Relaxed surfaces of Ti13N7Sn8 (R-3m)

Miller indices refer to the conventional cell with roughly a = 3.1 Å, c = 146.1 Å. A slab's termination, or an adsorbate's site, needn't be the most stable one. Unless it was free, the lattice is the bulk crystal's, which may come from another functional.

A (0001) slab (7 N, 8 Sn and 13 Ti atoms), relaxed in r2SCAN with the first 22 atoms held:
28
Lattice="3.1474 0 0 -1.5737 2.7257 0 0 0 60.3623" pbc="T T F"
Ti 0 0 11.777
Sn 1.574 0.909 14.081
Ti 0 0 16.384
N 0 1.817 17.44
Ti 1.574 0.909 18.496
Sn 0 0 20.799
Ti 1.574 0.909 23.102
N 0 1.817 24.158
Ti 0 0 25.229
Sn 1.574 0.909 27.529
Sn 1.574 0.909 30.485
Ti 0 0 32.785
N 0 1.817 33.856
Ti 1.574 0.909 34.908
Sn 0 0 37.215
Ti 1.574 0.909 39.522
N 0 1.817 40.532
Ti 0 0 41.749
N 1.574 0.909 42.966
Ti 0 1.817 43.976
Sn 0 0 46.282
Ti 0 1.817 48.589
Sn 0 0 7.159
Ti 1.574 0.909 9.647
N 0 1.817 10.696
N 1.574 0.909 49.667
Ti 0 0 50.714
Sn 0 1.817 53.202
